Relaxed crystal structures

TlSbO3 (R-3), relaxed in HSE06:
{"group": "R-3", "cell": {"a": 5.316, "c": 25.165}, "sites": [["Tl", "6c", 0, 0, 0.3947], ["Sb", "6c", 0, 0, 0.1667], ["O", "18f", 0.3334, 0.0474, 0.2103]]}

TlSr2NbO6 (R-3), relaxed in HSE06:
{"group": "R-3", "cell": {"a": 5.856, "c": 14.055}, "sites": [["Sr", "6c", 0, 0, 0.2538], ["Tl", "3a", 0, 0, 0], ["Nb", "3b", 0, 0, 0.5], ["O", "18f", 0.2548, 0.3587, 0.0863]]}

Tl3AsO4 (Imm2), relaxed in HSE06:
{"group": "Imm2", "cell": {"a": 5.853, "b": 8.281, "c": 6.853}, "sites": [["Tl", "2a", 0, 0, 0], ["Tl", "4d", 0, 0.2429, 0.4411], ["As", "2b", 0, 0.5, 0.9472], ["O", "4c", 0.2575, 0, 0.3097], ["O", "4d", 0, 0.33, 0.0832]]}

TlRa2NbO6 (Fm-3m), relaxed in HSE06:
{"group": "Fm-3m", "cell": {"a": 8.479}, "sites": [["Ra", "8c", 0.25, 0.25, 0.25], ["Tl", "4a", 0, 0, 0], ["Nb", "4b", 0.5, 0.5, 0.5], ["O", "24e", 0.2659, 0, 0]]}
